Relaxed structures from a DFT study of the etch step (*N)2(*NH)Si(NH2) + HF(g) + HF(g) → (*N)(*NH)SiF(NH2) + *NH + HF(g) (HF breaking the Si-N back bond (to *N), with a second HF as the proton's relay) on β-Si3N4(0001) with 6.0 NH2 and 6.0 NH per nm²

They can include metastable forms and reference structures, such as a clean host or a free molecule. Learned potentials proposed many of the starting structures, and made any amorphous part.

A slab (F2H47N69Si45), relaxed in r2SCAN+rVV10 with the first 60 atoms held:
163
Lattice="13.1581 0 0 -6.5791 11.3953 0 0 0 25" pbc="T T F"
H 10.907 0.976 6
H 6.859 1.361 6
H 1.971 1.461 6
H 4.328 4.775 6
H 0.28 5.159 6
H 8.55 5.26 6
H -2.251 8.573 6
H 6.859 8.958 6
H 1.971 9.058 6
H 4.546 1.866 6.36
H -0.657 2.727 6.36
H 9.269 3.005 6.359
H -2.033 5.664 6.36
H 5.922 6.525 6.36
H 2.689 6.803 6.359
H 4.546 9.463 6.36
H -0.657 10.323 6.36
H -3.89 10.602 6.359
N 8.772 0 7.197
Si 10.487 0.212 7.197
Si 7.731 1.379 7.197
Si 1.52 2.207 7.197
N -0.203 2.392 7.197
N 4.609 2.426 7.197
N 8.752 2.779 7.197
N 2.193 3.798 7.197
Si 3.908 4.011 7.197
Si 1.152 5.177 7.197
Si 8.099 6.006 7.197
N -1.97 6.225 7.197
N 6.376 6.191 7.197
N 2.173 6.577 7.197
N -4.386 7.597 7.197
Si -2.672 7.809 7.197
Si 7.731 8.975 7.197
Si 1.52 9.804 7.197
N -0.203 9.989 7.197
N 4.609 10.023 7.197
N -4.406 10.375 7.197
N 4.386 0 8.649
N 10.985 1.02 8.649
N 1.97 1.372 8.649
N 6.783 1.406 8.649
Si 5.059 1.591 8.649
Si -1.152 2.42 8.649
Si 9.251 3.586 8.649
N -2.193 3.799 8.649
N 4.406 4.818 8.649
N 0.203 5.205 8.649
N 8.549 5.171 8.649
Si -1.52 5.389 8.649
Si 5.427 6.218 8.649
Si 2.672 7.384 8.649
N 4.386 7.597 8.649
N -2.173 8.617 8.649
N 1.97 8.969 8.649
N 6.782 9.003 8.649
Si 5.059 9.188 8.649
Si -1.152 10.017 8.649
Si -3.908 11.183 8.649
N 8.774 0.001 10.12
Si 10.493 0.202 10.108
Si 7.74 1.387 10.097
Si 1.513 2.212 10.09
N -0.219 2.375 10.118
N 4.604 2.418 10.091
N 8.767 2.788 10.096
N 2.189 3.8 10.102
Si 3.907 4.011 10.095
Si 1.16 5.19 10.098
Si 8.088 6.006 10.101
N -1.968 6.2 10.1
N 6.365 6.198 10.091
N 2.18 6.593 10.097
N 8.77 7.596 10.124
Si -2.67 7.79 10.099
Si 7.733 8.983 10.103
Si 1.507 9.806 10.1
N -0.219 9.989 10.094
N 4.622 10.016 10.099
N -4.402 10.385 10.091
N 1.996 1.381 11.529
N 6.78 1.402 11.539
Si 5.065 1.587 11.539
N 4.391 4.842 11.528
N 0.214 5.199 11.548
N 8.553 5.173 11.549
N -2.179 8.596 11.548
N 1.944 8.972 11.55
Si -1.172 9.995 11.547
N 10.973 0.998 11.582
Si -1.148 2.371 11.593
Si 9.255 3.595 11.56
Si -1.501 5.376 11.565
Si 5.418 6.225 11.55
Si 2.666 7.405 11.561
N 6.793 9.017 11.558
Si 5.074 9.204 11.574
Si -3.908 11.183 11.552
N -2.193 11.389 11.647
N -2.17 3.773 11.697
N 4.386 7.614 11.661
N 4.599 2.5 12.905
N 8.706 2.738 12.933
N 6.424 6.195 12.933
N -1.989 6.256 12.946
N 2.139 6.558 12.95
N -0.183 9.969 12.937
N -4.416 10.324 12.937
Si 10.412 0.227 13.045
Si 7.7 1.361 12.996
Si 1.65 2.235 12.98
N -0.107 2.255 13.03
Si 3.917 4.066 13
Si 1.141 5.174 13.012
Si 8.122 6.001 13.013
Si -2.679 7.819 13.016
Si 7.72 8.952 13.025
Si 1.512 9.782 13.016
N 4.561 10.082 12.956
N 2.213 3.833 13.053
N 2.13 11.378 13.117
N -4.382 7.59 13.163
H 9.455 2.692 13.625
H -2.386 5.628 13.643
H 6.084 6.863 13.625
H -3.683 10.301 13.643
H -0.42 2.977 13.692
H 2.879 6.522 13.65
H 4.248 9.44 13.68
H -0.603 10.515 13.68
H 4.967 2.084 13.752
H -0.155 1.006 13.94
H 3.227 1.306 14.4
N 4.292 4.9 14.448
N 0.187 4.977 14.426
N 8.695 5.187 14.426
N -2.251 8.713 14.441
N 6.721 8.832 14.427
N 2.069 9.003 14.445
N 10.614 1.174 14.485
N 6.741 1.377 14.457
N 2.24 1.519 14.476
H 8.396 4.238 14.589
F -0.078 0.311 14.674
H 5.246 5.142 14.666
H -0.481 5.687 14.68
H 1.779 8.062 14.658
H -1.265 8.778 14.651
H 6.207 9.671 14.662
H 1.747 0.68 14.76
H 6.587 2.279 14.89
H 11.463 1.155 15.024
H 9.824 1.054 15.104
H 7.036 0.72 15.166
H 0.702 4.619 15.225
H 7.227 8.506 15.239
H 3.759 4.596 15.256
H 8.67 5.735 15.274
H -2.763 8.413 15.26
H 2.178 9.571 15.271
H 2.167 2.606 15.518
F 2.156 3.382 16.173

A slab (F2H47N69Si45), relaxed in r2SCAN+rVV10 with the first 60 atoms held:
163
Lattice="13.1581 0 0 -6.5791 11.3953 0 0 0 25" pbc="T T F"
H 10.907 0.976 6
H 6.859 1.361 6
H 1.971 1.461 6
H 4.328 4.775 6
H 0.28 5.159 6
H 8.55 5.26 6
H -2.251 8.573 6
H 6.859 8.958 6
H 1.971 9.058 6
H 4.546 1.866 6.36
H -0.657 2.727 6.36
H 9.269 3.005 6.359
H -2.033 5.664 6.36
H 5.922 6.525 6.36
H 2.689 6.803 6.359
H 4.546 9.463 6.36
H -0.657 10.323 6.36
H -3.89 10.602 6.359
N 8.772 0 7.197
Si 10.487 0.212 7.197
Si 7.731 1.379 7.197
Si 1.52 2.207 7.197
N -0.203 2.392 7.197
N 4.609 2.426 7.197
N 8.752 2.779 7.197
N 2.193 3.798 7.197
Si 3.908 4.011 7.197
Si 1.152 5.177 7.197
Si 8.099 6.006 7.197
N -1.97 6.225 7.197
N 6.376 6.191 7.197
N 2.173 6.577 7.197
N -4.386 7.597 7.197
Si -2.672 7.809 7.197
Si 7.731 8.975 7.197
Si 1.52 9.804 7.197
N -0.203 9.989 7.197
N 4.609 10.023 7.197
N -4.406 10.375 7.197
N 4.386 0 8.649
N 10.985 1.02 8.649
N 1.97 1.372 8.649
N 6.783 1.406 8.649
Si 5.059 1.591 8.649
Si -1.152 2.42 8.649
Si 9.251 3.586 8.649
N -2.193 3.799 8.649
N 4.406 4.818 8.649
N 0.203 5.205 8.649
N 8.549 5.171 8.649
Si -1.52 5.389 8.649
Si 5.427 6.218 8.649
Si 2.672 7.384 8.649
N 4.386 7.597 8.649
N -2.173 8.617 8.649
N 1.97 8.969 8.649
N 6.782 9.003 8.649
Si 5.059 9.188 8.649
Si -1.152 10.017 8.649
Si -3.908 11.183 8.649
Si 10.484 0.195 10.096
Si 7.738 1.385 10.106
Si 1.507 2.207 10.103
N -0.216 2.394 10.091
N 4.621 2.414 10.098
N 8.753 2.793 10.09
Si 3.922 3.996 10.102
Si 1.163 5.192 10.099
Si 8.086 6.011 10.1
N -1.955 6.214 10.092
N 6.357 6.191 10.095
N 2.182 6.592 10.098
N -4.388 7.599 10.116
Si -2.667 7.8 10.108
Si 7.738 8.988 10.103
Si 1.503 9.805 10.101
N -0.22 9.98 10.097
N 4.621 10.01 10.095
N -4.404 10.395 10.098
N 2.19 11.391 10.11
N 2.198 3.8 10.173
N 10.968 1.003 11.545
Si 5.094 1.563 11.547
Si -1.196 2.405 11.525
Si 9.229 3.609 11.549
Si -1.515 5.375 11.547
N 1.967 1.388 11.559
N 6.806 1.406 11.56
N 10.95 3.797 11.624
N 4.4 4.818 11.56
N 0.218 5.194 11.553
N 8.528 5.186 11.552
Si 5.422 6.229 11.558
Si 2.669 7.418 11.554
N -2.178 8.59 11.565
N 1.95 8.982 11.559
N 6.805 9.023 11.562
Si 5.087 9.2 11.564
Si -1.167 9.987 11.559
Si -3.897 11.196 11.555
N -2.187 11.384 11.618
N 4.387 7.611 11.656
N -0.181 2.401 12.89
N 4.559 2.435 12.905
N 8.732 2.748 12.927
N -1.998 6.233 12.93
N 6.421 6.227 12.943
N 2.163 6.523 12.924
N -0.166 10.007 12.94
N 4.584 10.069 12.947
N -4.401 10.347 12.947
Si 10.463 0.234 13.019
Si 1.471 2.108 13.04
Si 4.009 4.018 13.022
Si 1.092 5.219 13.03
Si 8.124 6.018 13.024
Si 7.744 8.972 13.028
Si 1.525 9.814 13.028
N 8.767 0 13.144
Si 7.727 1.375 13.053
N -4.379 7.607 13.148
Si -2.666 7.801 13.053
N 2.198 3.777 13.313
H -2.377 5.609 13.639
H 6.107 6.933 13.611
H 4.175 9.437 13.634
H -0.688 2.646 13.73
H 9.416 2.82 13.672
H 2.848 6.546 13.677
H -0.657 10.404 13.738
H -3.775 10.532 13.728
H 4.514 1.907 13.773
H 2.199 3.789 14.342
N 10.909 1.114 14.445
N 8.685 5.206 14.435
N 6.755 8.888 14.437
N 2.092 8.997 14.438
N 4.389 4.842 14.475
N 0.295 5.231 14.538
H 5.328 5.22 14.489
N 1.728 1.451 14.579
N 6.935 1.482 14.558
N -2.121 8.405 14.554
H -1.114 8.46 14.633
H 6.071 9.612 14.601
H 1.429 0.497 14.724
H 8.3 4.308 14.687
H -0.445 5.907 14.668
H 1.739 8.078 14.659
H 11.848 1.01 14.804
H 6.32 2.259 14.752
H 6.536 0.663 14.994
H 0.072 4.375 15.022
H -2.488 9.261 14.953
H 2.594 1.629 15.093
F -2.123 11.207 15.122
H 10.241 1.021 15.199
H 8.802 5.8 15.245
H 4.255 4.253 15.294
H 7.237 8.628 15.286
H 2.127 9.574 15.268
H 4.348 0.854 15.485
F 4.201 1.995 15.723

A slab (FH46N69Si45), relaxed in r2SCAN+rVV10 with the first 60 atoms held:
161
Lattice="13.1581 0 0 -6.5791 11.3953 0 0 0 25" pbc="T T F"
H 10.907 0.976 6
H 6.859 1.361 6
H 1.971 1.461 6
H 4.328 4.775 6
H 0.28 5.159 6
H 8.55 5.26 6
H -2.251 8.573 6
H 6.859 8.958 6
H 1.971 9.058 6
H 4.546 1.866 6.36
H -0.657 2.727 6.36
H 9.269 3.005 6.359
H -2.033 5.664 6.36
H 5.922 6.525 6.36
H 2.689 6.803 6.359
H 4.546 9.463 6.36
H -0.657 10.323 6.36
H -3.89 10.602 6.359
N 8.772 0 7.197
Si 10.487 0.212 7.197
Si 7.731 1.379 7.197
Si 1.52 2.207 7.197
N -0.203 2.392 7.197
N 4.609 2.426 7.197
N 8.752 2.779 7.197
N 2.193 3.798 7.197
Si 3.908 4.011 7.197
Si 1.152 5.177 7.197
Si 8.099 6.006 7.197
N -1.97 6.225 7.197
N 6.376 6.191 7.197
N 2.173 6.577 7.197
N -4.386 7.597 7.197
Si -2.672 7.809 7.197
Si 7.731 8.975 7.197
Si 1.52 9.804 7.197
N -0.203 9.989 7.197
N 4.609 10.023 7.197
N -4.406 10.375 7.197
N 4.386 0 8.649
N 10.985 1.02 8.649
N 1.97 1.372 8.649
N 6.783 1.406 8.649
Si 5.059 1.591 8.649
Si -1.152 2.42 8.649
Si 9.251 3.586 8.649
N -2.193 3.799 8.649
N 4.406 4.818 8.649
N 0.203 5.205 8.649
N 8.549 5.171 8.649
Si -1.52 5.389 8.649
Si 5.427 6.218 8.649
Si 2.672 7.384 8.649
N 4.386 7.597 8.649
N -2.173 8.617 8.649
N 1.97 8.969 8.649
N 6.782 9.003 8.649
Si 5.059 9.188 8.649
Si -1.152 10.017 8.649
Si -3.908 11.183 8.649
N 8.776 0.013 10.138
Si 10.5 0.211 10.114
Si 7.734 1.398 10.104
Si 1.506 2.208 10.094
N -0.216 2.39 10.114
N 4.625 2.419 10.093
N 8.761 2.793 10.095
Si 3.911 4.001 10.111
Si 1.156 5.194 10.118
Si 8.078 5.993 10.106
N -1.964 6.208 10.091
N 6.352 6.167 10.102
N 2.184 6.591 10.087
N 8.769 7.582 10.133
Si -2.668 7.79 10.097
Si 7.738 8.971 10.097
Si 1.514 9.816 10.097
N -0.212 9.987 10.091
N 4.622 10.019 10.094
N -4.392 10.361 10.077
N 2.189 3.797 10.16
N 2.006 1.327 11.471
Si 2.694 7.423 11.523
N 1.97 8.988 11.544
Si 5.087 9.188 11.549
Si -3.882 11.152 11.524
N 11.009 1.002 11.583
N 6.787 1.44 11.564
Si 5.066 1.587 11.555
Si -1.132 2.41 11.592
Si 9.256 3.597 11.554
N -2.186 3.792 11.635
N 4.369 4.795 11.587
N 8.526 5.163 11.56
N 0.219 5.257 11.578
Si -1.504 5.381 11.552
Si 5.402 6.19 11.566
N 4.407 7.604 11.622
N -2.169 8.593 11.551
N 6.803 9.024 11.554
Si -1.149 9.99 11.553
N -2.172 11.381 11.648
H 2.545 1.955 12.061
N 4.422 2.436 12.902
N 8.763 2.715 12.937
N -2.065 6.236 12.916
N 6.417 6.207 12.939
N 2.23 6.561 12.894
N -0.15 9.995 12.936
N 4.566 10.039 12.938
N -4.362 10.286 12.922
Si 10.472 0.209 13.033
Si 7.721 1.36 13.02
Si 8.109 5.997 13.021
Si -2.697 7.814 13.008
Si 7.722 8.952 13.019
Si 1.545 9.792 13.02
N -0.285 2.471 13.098
Si 3.816 4.037 13.064
Si 1.115 5.304 13.079
N 8.761 7.588 13.186
N 2.185 11.391 13.183
N 2.095 3.887 13.363
H 4.024 1.803 13.598
H 9.496 2.704 13.641
H -2.466 5.606 13.608
H 2.929 6.588 13.629
H 6.065 6.862 13.636
H 4.164 9.398 13.622
H -3.579 10.177 13.569
H -0.494 10.671 13.618
H -1.036 2.714 13.744
H 1.95 0.38 13.985
Si 1.158 2.607 14.001
N 6.686 1.311 14.4
N 8.665 5.165 14.433
H -0.568 6.221 14.403
N -2.237 8.707 14.416
N 6.726 8.906 14.427
N 2.094 8.963 14.433
N 10.878 1.04 14.506
N 2.074 1.257 14.493
H 5.994 2.04 14.503
N 4.361 4.891 14.451
N 0.239 5.625 14.512
H -1.255 8.907 14.54
H 8.325 4.225 14.579
H 5.345 5.062 14.587
H 1.729 8.037 14.613
H 6.063 9.656 14.558
H 11.839 1.04 14.814
H 0.073 4.901 15.191
H 10.275 0.771 15.272
H 7.129 1.095 15.281
H 3.867 4.712 15.312
H 8.61 5.709 15.283
H -2.658 8.382 15.275
H 7.226 8.704 15.282
H 2.063 9.526 15.272
H 2.04 1.089 15.489
F 0.576 3.049 15.463

A slab (FH46N69Si45), relaxed in r2SCAN+rVV10 with the first 60 atoms held:
161
Lattice="13.1581 0 0 -6.5791 11.3953 0 0 0 25" pbc="T T F"
H 10.907 0.976 6
H 6.859 1.361 6
H 1.971 1.461 6
H 4.328 4.775 6
H 0.28 5.159 6
H 8.55 5.26 6
H -2.251 8.573 6
H 6.859 8.958 6
H 1.971 9.058 6
H 4.546 1.866 6.36
H -0.657 2.727 6.36
H 9.269 3.005 6.359
H -2.033 5.664 6.36
H 5.922 6.525 6.36
H 2.689 6.803 6.359
H 4.546 9.463 6.36
H -0.657 10.323 6.36
H -3.89 10.602 6.359
N 8.772 0 7.197
Si 10.487 0.212 7.197
Si 7.731 1.379 7.197
Si 1.52 2.207 7.197
N -0.203 2.392 7.197
N 4.609 2.426 7.197
N 8.752 2.779 7.197
N 2.193 3.798 7.197
Si 3.908 4.011 7.197
Si 1.152 5.177 7.197
Si 8.099 6.006 7.197
N -1.97 6.225 7.197
N 6.376 6.191 7.197
N 2.173 6.577 7.197
N -4.386 7.597 7.197
Si -2.672 7.809 7.197
Si 7.731 8.975 7.197
Si 1.52 9.804 7.197
N -0.203 9.989 7.197
N 4.609 10.023 7.197
N -4.406 10.375 7.197
N 4.386 0 8.649
N 10.985 1.02 8.649
N 1.97 1.372 8.649
N 6.783 1.406 8.649
Si 5.059 1.591 8.649
Si -1.152 2.42 8.649
Si 9.251 3.586 8.649
N -2.193 3.799 8.649
N 4.406 4.818 8.649
N 0.203 5.205 8.649
N 8.549 5.171 8.649
Si -1.52 5.389 8.649
Si 5.427 6.218 8.649
Si 2.672 7.384 8.649
N 4.386 7.597 8.649
N -2.173 8.617 8.649
N 1.97 8.969 8.649
N 6.782 9.003 8.649
Si 5.059 9.188 8.649
Si -1.152 10.017 8.649
Si -3.908 11.183 8.649
N 8.771 0.017 10.136
Si 10.495 0.215 10.112
Si 7.728 1.402 10.107
Si 1.505 2.207 10.104
N -0.22 2.408 10.117
N 4.595 2.409 10.092
N 8.76 2.795 10.097
Si 3.903 4.002 10.11
Si 1.154 5.193 10.12
Si 8.076 5.99 10.106
N -1.964 6.211 10.09
N 6.351 6.169 10.101
N 2.182 6.593 10.088
N 8.767 7.574 10.134
Si -2.671 7.794 10.096
Si 7.745 8.965 10.092
Si 1.512 9.818 10.095
N -0.213 9.989 10.089
N 4.62 10.024 10.092
N -4.348 10.319 10.062
N 2.186 3.795 10.154
N 1.88 1.25 11.489
Si 2.691 7.429 11.524
N -2.173 8.6 11.55
N 1.968 8.996 11.543
N 6.804 9.036 11.549
Si 5.086 9.19 11.545
Si -1.153 9.999 11.547
Si -3.873 11.136 11.514
N 11 1.012 11.58
N 6.776 1.452 11.562
Si 5.047 1.604 11.567
Si -1.15 2.43 11.583
Si 9.248 3.603 11.558
N -2.193 3.806 11.645
N 4.366 4.799 11.578
N 8.521 5.166 11.562
N 0.216 5.259 11.581
Si -1.505 5.393 11.555
Si 5.398 6.191 11.563
N 4.405 7.608 11.619
N -2.179 11.392 11.632
H 1.006 1.057 11.977
N 4.436 2.443 12.922
N 8.757 2.719 12.939
N -2.066 6.247 12.917
N 6.414 6.213 12.933
N 2.222 6.584 12.901
N -0.157 10.007 12.931
N 4.567 10.045 12.934
N -4.371 10.296 12.922
Si 10.461 0.209 13.025
Si 7.708 1.368 13.02
Si 8.104 6.004 13.021
Si -2.699 7.823 13.008
Si 7.717 8.955 13.017
Si 1.537 9.799 13.018
N -0.243 2.394 13.06
Si 3.81 4.031 13.052
Si 1.113 5.321 13.085
N 8.756 0.005 13.176
N 8.759 7.594 13.185
N 2.093 3.912 13.354
H 3.935 1.811 13.552
H -2.455 5.615 13.614
H 2.936 6.584 13.623
H 6.051 6.848 13.641
H 4.161 9.405 13.617
H -3.587 10.184 13.57
H -0.496 10.686 13.612
H 9.476 2.745 13.656
H -0.999 2.396 13.752
H 2.049 0.405 14.02
Si 1.196 2.613 13.971
N 6.679 1.308 14.399
N 4.345 4.916 14.432
N 8.654 5.172 14.436
H -0.56 6.245 14.416
N -2.246 8.722 14.414
N 6.723 8.908 14.425
N 2.092 8.982 14.433
N 10.898 1.023 14.505
N 2.123 1.288 14.521
H 5.939 1.992 14.477
N 0.235 5.632 14.518
H -1.265 8.928 14.541
H 8.288 4.244 14.592
H 5.333 5.044 14.585
H 1.745 8.05 14.617
H 6.051 9.648 14.561
H 11.823 0.866 14.884
H 10.216 0.883 15.238
H 0.039 4.885 15.165
H 7.107 1.101 15.289
H 3.846 4.718 15.288
H 8.608 5.724 15.281
H -2.669 8.399 15.273
H 7.219 8.696 15.28
H 2.06 9.548 15.27
F 0.565 3.04 15.421
H 2.03 1.128 15.514

A slab (FH46N69Si45), relaxed in r2SCAN+rVV10 with the first 60 atoms held:
161
Lattice="13.1581 0 0 -6.5791 11.3953 0 0 0 25" pbc="T T F"
H 10.907 0.976 6
H 6.859 1.361 6
H 1.971 1.461 6
H 4.328 4.775 6
H 0.28 5.159 6
H 8.55 5.26 6
H -2.251 8.573 6
H 6.859 8.958 6
H 1.971 9.058 6
H 4.546 1.866 6.36
H -0.657 2.727 6.36
H 9.268 3.005 6.359
H -2.033 5.664 6.36
H 5.922 6.525 6.36
H 2.69 6.803 6.359
H 4.546 9.463 6.36
H -0.657 10.323 6.36
H -3.89 10.602 6.359
N 8.772 0 7.197
Si 10.487 0.212 7.197
Si 7.731 1.378 7.197
Si 1.52 2.207 7.197
N -0.203 2.392 7.197
N 4.609 2.426 7.197
N 8.752 2.779 7.197
N 2.193 3.798 7.197
Si 3.908 4.011 7.197
Si 1.152 5.177 7.197
Si 8.099 6.006 7.197
N -1.97 6.225 7.197
N 6.376 6.19 7.197
N 2.173 6.577 7.197
N -4.386 7.597 7.197
Si -2.672 7.809 7.197
Si 7.731 8.975 7.197
Si 1.52 9.804 7.197
N -0.203 9.989 7.197
N 4.609 10.023 7.197
N -4.406 10.375 7.197
N 4.386 0 8.649
N 10.985 1.02 8.649
N 1.97 1.372 8.649
N 6.782 1.406 8.649
Si 5.059 1.591 8.649
Si -1.152 2.42 8.649
Si 9.251 3.586 8.649
N -2.193 3.798 8.649
N 4.406 4.818 8.649
N 0.203 5.205 8.649
N 8.549 5.171 8.649
Si -1.52 5.39 8.649
Si 5.427 6.218 8.649
Si 2.672 7.384 8.649
N 4.386 7.597 8.649
N -2.173 8.617 8.649
N 1.97 8.969 8.649
N 6.782 9.003 8.649
Si 5.059 9.188 8.649
Si -1.152 10.017 8.649
Si -3.908 11.183 8.649
N 8.773 0.015 10.139
Si 10.498 0.214 10.114
Si 7.73 1.4 10.106
Si 1.507 2.213 10.095
N -0.218 2.416 10.112
N 4.6 2.413 10.092
N 8.762 2.795 10.098
N 2.186 3.804 10.148
Si 3.904 4.002 10.109
Si 1.154 5.196 10.113
Si 8.077 5.99 10.106
N -1.963 6.212 10.091
N 6.35 6.163 10.102
N 2.179 6.596 10.094
N 8.768 7.573 10.131
Si -2.672 7.797 10.099
Si 7.745 8.964 10.093
Si 1.51 9.817 10.097
N -0.214 9.99 10.093
N 4.619 10.021 10.094
N -4.349 10.32 10.067
N 1.916 1.275 11.456
Si 2.687 7.427 11.534
N 1.964 8.991 11.548
N 6.802 9.008 11.544
Si 5.09 9.186 11.545
Si -3.889 11.148 11.525
N 11.003 1.015 11.582
N 6.777 1.449 11.561
Si 5.049 1.595 11.559
Si -1.14 2.428 11.58
Si 9.251 3.602 11.559
N 4.364 4.797 11.583
N 0.21 5.25 11.577
N 8.527 5.167 11.562
Si -1.516 5.396 11.556
Si 5.402 6.191 11.564
N 4.401 7.603 11.628
N -2.175 8.603 11.553
Si -1.159 10 11.553
N -2.184 11.391 11.641
N -2.189 3.803 11.652
H 1.107 1.172 12.062
N 4.457 2.441 12.927
N 8.755 2.724 12.941
N 6.415 6.209 12.938
N -2.061 6.258 12.919
N 2.221 6.572 12.922
N -0.155 10.006 12.935
N 4.577 10.048 12.932
N -4.445 10.339 12.917
Si 10.471 0.209 13.03
Si 7.712 1.369 13.017
Si 3.816 4.021 13.05
Si 8.11 6.01 13.019
Si -2.702 7.841 13.019
Si 7.713 8.969 13.021
Si 1.539 9.808 13.016
N -0.22 2.37 13.054
Si 1.112 5.295 13.055
N 8.762 0.01 13.174
N 8.756 7.602 13.185
N 2.101 3.905 13.373
H 3.982 1.783 13.535
H 9.482 2.739 13.65
H -2.45 5.624 13.615
H 2.982 6.508 13.595
H 6.069 6.875 13.628
H 4.192 9.411 13.628
H -0.505 10.67 13.624
H -0.982 2.311 13.736
H -3.842 10.495 13.717
Si 1.166 2.635 14.022
F 2.165 1.397 14.288
N 6.689 1.311 14.405
N 4.353 4.914 14.431
N 8.661 5.179 14.435
H -0.589 6.156 14.42
N -2.234 8.707 14.435
N 6.718 8.89 14.433
N 2.107 8.994 14.431
N 10.893 1.027 14.506
H 5.972 2.019 14.49
H 5.344 5.074 14.539
N 0.117 5.432 14.462
H 8.299 4.249 14.592
H 1.805 8.042 14.578
H -1.254 8.901 14.578
H 6.089 9.661 14.6
H 11.813 0.94 14.92
H 10.192 0.933 15.227
H 7.134 1.111 15.289
H 3.916 4.646 15.302
H 0.671 5.513 15.306
H 8.615 5.734 15.278
H -2.689 8.416 15.288
H 7.231 8.656 15.272
H 2.054 9.539 15.279
N 0.529 2.717 15.619
H -0.066 3.492 15.864
H 1.106 2.416 16.387

A slab (FH46N69Si45), relaxed in r2SCAN+rVV10 with the first 60 atoms held:
161
Lattice="13.1581 0 0 -6.5791 11.3953 0 0 0 25" pbc="T T F"
H 10.907 0.976 6
H 6.859 1.361 6
H 1.971 1.461 6
H 4.328 4.775 6
H 0.28 5.159 6
H 8.55 5.26 6
H -2.251 8.573 6
H 6.859 8.958 6
H 1.971 9.058 6
H 4.546 1.866 6.36
H -0.657 2.727 6.36
H 9.269 3.005 6.359
H -2.033 5.664 6.36
H 5.922 6.525 6.36
H 2.689 6.803 6.359
H 4.546 9.463 6.36
H -0.657 10.323 6.36
H -3.89 10.602 6.359
N 8.772 0 7.197
Si 10.487 0.212 7.197
Si 7.731 1.379 7.197
Si 1.52 2.207 7.197
N -0.203 2.392 7.197
N 4.609 2.426 7.197
N 8.752 2.779 7.197
N 2.193 3.798 7.197
Si 3.908 4.011 7.197
Si 1.152 5.177 7.197
Si 8.099 6.006 7.197
N -1.97 6.225 7.197
N 6.376 6.191 7.197
N 2.173 6.577 7.197
N -4.386 7.597 7.197
Si -2.672 7.809 7.197
Si 7.731 8.975 7.197
Si 1.52 9.804 7.197
N -0.203 9.989 7.197
N 4.609 10.023 7.197
N -4.406 10.375 7.197
N 4.386 0 8.649
N 10.985 1.02 8.649
N 1.97 1.372 8.649
N 6.783 1.406 8.649
Si 5.059 1.591 8.649
Si -1.152 2.42 8.649
Si 9.251 3.586 8.649
N -2.193 3.799 8.649
N 4.406 4.818 8.649
N 0.203 5.205 8.649
N 8.549 5.171 8.649
Si -1.52 5.389 8.649
Si 5.427 6.218 8.649
Si 2.672 7.384 8.649
N 4.386 7.597 8.649
N -2.173 8.617 8.649
N 1.97 8.969 8.649
N 6.782 9.003 8.649
Si 5.059 9.188 8.649
Si -1.152 10.017 8.649
Si -3.908 11.183 8.649
N 8.777 0.016 10.122
Si 10.499 0.212 10.103
Si 7.735 1.397 10.097
N -0.228 2.403 10.094
N 4.597 2.412 10.087
N 8.76 2.792 10.089
Si 3.903 4.003 10.114
Si 1.16 5.18 10.12
Si 8.087 6.003 10.097
N -1.959 6.212 10.091
N 6.365 6.204 10.084
N 2.191 6.586 10.095
N 8.774 7.588 10.136
Si -2.663 7.795 10.099
Si 7.739 8.971 10.096
Si 1.512 9.824 10.089
N -0.212 9.995 10.088
N 4.628 10.023 10.098
N -4.355 10.33 10.064
Si 1.486 2.172 10.156
N 2.185 3.769 10.19
N 6.776 1.435 11.54
Si 5.058 1.597 11.545
Si -1.173 2.453 11.547
Si 9.241 3.604 11.545
N 8.535 5.169 11.54
Si 5.423 6.231 11.54
Si 2.674 7.438 11.538
N 1.967 9.009 11.538
Si -1.151 9.999 11.547
Si -3.876 11.107 11.528
N 10.994 1.025 11.56
N 1.801 1.186 11.589
N -2.204 3.819 11.64
N 4.412 4.832 11.553
N 0.227 5.258 11.577
Si -1.492 5.395 11.554
N 4.397 7.626 11.649
N -2.146 8.587 11.551
N 6.809 9.042 11.568
Si 5.084 9.211 11.567
N -2.182 11.393 11.632
N -0.111 2.543 12.877
N 4.524 2.474 12.902
N 8.731 2.737 12.924
N -2.009 6.237 12.939
N 6.452 6.225 12.891
N 2.143 6.653 12.943
N -0.167 10.001 12.939
N -4.301 10.217 12.918
Si 10.416 0.274 13.014
Si 7.688 1.385 13.004
Si 8.13 5.983 13.006
Si -2.655 7.81 13.017
Si 7.757 8.9 13.018
Si 1.527 9.814 13.007
N 4.558 10.098 12.952
N 8.726 0.019 13.145
Si 3.984 4.092 13.059
Si 1.134 5.275 13.069
Si 1.064 1.355 13.151
N -4.35 7.555 13.178
N 2.309 4.096 13.4
H 4.096 1.854 13.577
H 9.485 2.692 13.61
H -2.442 5.6 13.606
H 2.906 6.595 13.613
H 6.073 6.807 13.632
H 4.117 9.465 13.623
H -3.546 10.171 13.601
H -0.509 10.677 13.621
H -0.522 3.01 13.679
H 6.12 11.071 13.785
H 2.051 3.386 14.06
N 0.263 0.26 14.196
F 2.253 1.61 14.245
N 10.771 1.209 14.427
N 6.686 1.314 14.409
N 8.657 5.151 14.425
N -2.212 8.696 14.436
N 6.779 8.739 14.434
N 2.112 9.039 14.439
H 6.014 2.055 14.547
N 4.615 4.894 14.457
N 0.118 5.203 14.465
H 8.354 4.202 14.579
H 5.609 4.941 14.625
H -0.611 5.894 14.55
H 1.794 8.099 14.623
H -1.23 8.888 14.575
H 6.023 9.345 14.7
H -5.68 11.044 14.684
H 11.733 1.206 14.754
H 10.147 0.99 15.192
H 7.232 8.328 15.234
H 7.164 1.081 15.268
H 4.097 4.709 15.303
H 0.624 5.092 15.332
H 8.661 5.695 15.275
H -2.647 8.365 15.286
H 2.056 9.618 15.266
